Relaxed structures: TiSi2

A uniaxial stress strained TiSi2 along [1-100]. Positive strain is tensile. The atoms and the rest of the lattice relaxed, so that the only stress is the imposed one.

TiSi2 (P6222), relaxed in HSEsol:
{"group": "P6_222", "cell": {"a": 4.667, "c": 6.504}, "sites": [["Si", "6i", 0.1621, 0.3242, 0], ["Ti", "3c", 0, 0.5, "2/3"]]}

TiSi2 (P6222), +0.5% uniaxial strain along [1-100], relaxed in r2SCAN:
{"group": "C222", "cell": {"a": 4.702, "b": 8.191, "c": 6.559}, "sites": [["Si", "4h", 0, 0.1615, 0.5], ["Si", "8l", 0.2423, 0.0806, 0.1666], ["Ti", "2c", 0, 0.5, 0.5], ["Ti", "4k", 0.25, 0.25, 0.8336]]}

TiSi2 (P6222), +0.5% uniaxial strain along [1-100], relaxed in PBEsol:
{"group": "C222", "cell": {"a": 4.68, "b": 8.154, "c": 6.541}, "sites": [["Si", "4h", 0, 0.1626, 0.5], ["Si", "8l", 0.244, 0.0812, 0.1666], ["Ti", "2c", 0, 0.5, 0.5], ["Ti", "4k", 0.25, 0.25, 0.8335]]}

TiSi2 (P6222), +0.5% uniaxial strain along [1-100], relaxed in HSE06:
{"group": "C222", "cell": {"a": 4.695, "b": 8.176, "c": 6.535}, "sites": [["Si", "4h", 0, 0.1617, 0.5], ["Si", "8l", 0.2426, 0.0808, 0.1666], ["Ti", "2c", 0, 0.5, 0.5], ["Ti", "4k", 0.25, 0.25, 0.8335]]}

TiSi2 (P6222), +0.5% uniaxial strain along [1-100], relaxed in HSEsol:
{"group": "C222", "cell": {"a": 4.664, "b": 8.125, "c": 6.5}, "sites": [["Si", "4h", 0, 0.162, 0.5], ["Si", "8l", 0.2432, 0.0809, 0.1666], ["Ti", "2c", 0, 0.5, 0.5], ["Ti", "4k", 0.25, 0.25, 0.8335]]}

TiSi2 (P6222), +1% uniaxial strain along [1-100], relaxed in r2SCAN:
{"group": "C222", "cell": {"a": 4.699, "b": 8.231, "c": 6.556}, "sites": [["Si", "4h", 0, 0.1614, 0.5], ["Si", "8l", 0.2423, 0.0804, 0.1666], ["Ti", "2c", 0, 0.5, 0.5], ["Ti", "4k", 0.25, 0.25, 0.8338]]}

TiSi2 (P6222), +1% uniaxial strain along [1-100], relaxed in PBEsol:
{"group": "C222", "cell": {"a": 4.677, "b": 8.194, "c": 6.538}, "sites": [["Si", "4h", 0, 0.1626, 0.5], ["Si", "8l", 0.244, 0.0811, 0.1665], ["Ti", "2c", 0, 0.5, 0.5], ["Ti", "4k", 0.25, 0.25, 0.8338]]}

TiSi2 (P6222), +1% uniaxial strain along [1-100], relaxed in HSE06:
{"group": "C222", "cell": {"a": 4.692, "b": 8.217, "c": 6.531}, "sites": [["Si", "4h", 0, 0.1616, 0.5], ["Si", "8l", 0.2427, 0.0806, 0.1666], ["Ti", "2c", 0, 0.5, 0.5], ["Ti", "4k", 0.25, 0.25, 0.8337]]}

TiSi2 (P6222), +1% uniaxial strain along [1-100], relaxed in HSEsol:
{"group": "C222", "cell": {"a": 4.661, "b": 8.165, "c": 6.497}, "sites": [["Si", "4h", 0, 0.162, 0.5], ["Si", "8l", 0.2432, 0.0808, 0.1666], ["Ti", "2c", 0, 0.5, 0.5], ["Ti", "4k", 0.25, 0.25, 0.8337]]}

TiSi2 (P6222), +1.5% uniaxial strain along [1-100], relaxed in r2SCAN:
{"group": "C222", "cell": {"a": 4.696, "b": 8.272, "c": 6.553}, "sites": [["Si", "4h", 0, 0.1613, 0.5], ["Si", "8l", 0.2423, 0.0803, 0.1665], ["Ti", "2c", 0, 0.5, 0.5], ["Ti", "4k", 0.25, 0.25, 0.834]]}

TiSi2 (P6222), +1.5% uniaxial strain along [1-100], relaxed in PBEsol:
{"group": "C222", "cell": {"a": 4.673, "b": 8.235, "c": 6.535}, "sites": [["Si", "4h", 0, 0.1626, 0.5], ["Si", "8l", 0.244, 0.081, 0.1665], ["Ti", "2c", 0, 0.5, 0.5], ["Ti", "4k", 0.25, 0.25, 0.834]]}

TiSi2 (P6222), +1.5% uniaxial strain along [1-100], relaxed in HSE06:
{"group": "C222", "cell": {"a": 4.688, "b": 8.258, "c": 6.528}, "sites": [["Si", "4h", 0, 0.1615, 0.5], ["Si", "8l", 0.2426, 0.0805, 0.1665], ["Ti", "2c", 0, 0.5, 0.5], ["Ti", "4k", 0.25, 0.25, 0.8339]]}

TiSi2 (P6222), +1.5% uniaxial strain along [1-100], relaxed in HSEsol:
{"group": "C222", "cell": {"a": 4.658, "b": 8.206, "c": 6.493}, "sites": [["Si", "4h", 0, 0.1619, 0.5], ["Si", "8l", 0.2432, 0.0807, 0.1665], ["Ti", "2c", 0, 0.5, 0.5], ["Ti", "4k", 0.25, 0.25, 0.8339]]}

TiSi2 (P6222), +1.5% uniaxial strain along [1-100], other dimensions held, relaxed in r2SCAN:
{"group": "C222", "cell": {"a": 4.705, "b": 8.272, "c": 6.562}, "sites": [["Si", "4h", 0, 0.1613, 0.5], ["Si", "8l", 0.2423, 0.0803, 0.1665], ["Ti", "2c", 0, 0.5, 0.5], ["Ti", "4k", 0.25, 0.25, 0.8339]]}

TiSi2 (P6222), +1.5% uniaxial strain along [1-100], other dimensions held, relaxed in PBEsol:
{"group": "C222", "cell": {"a": 4.684, "b": 8.235, "c": 6.543}, "sites": [["Si", "4h", 0, 0.1626, 0.5], ["Si", "8l", 0.244, 0.081, 0.1665], ["Ti", "2c", 0, 0.5, 0.5], ["Ti", "4k", 0.25, 0.25, 0.8339]]}

TiSi2 (P6222), +1.5% uniaxial strain along [1-100], other dimensions held, relaxed in HSE06:
{"group": "C222", "cell": {"a": 4.697, "b": 8.258, "c": 6.539}, "sites": [["Si", "4h", 0, 0.1615, 0.5], ["Si", "8l", 0.2426, 0.0805, 0.1666], ["Ti", "2c", 0, 0.5, 0.5], ["Ti", "4k", 0.25, 0.25, 0.8338]]}

TiSi2 (P6222), +1.5% uniaxial strain along [1-100], other dimensions held, relaxed in HSEsol:
{"group": "C222", "cell": {"a": 4.668, "b": 8.206, "c": 6.504}, "sites": [["Si", "4h", 0, 0.1619, 0.5], ["Si", "8l", 0.2431, 0.0807, 0.1665], ["Ti", "2c", 0, 0.5, 0.5], ["Ti", "4k", 0.25, 0.25, 0.8338]]}
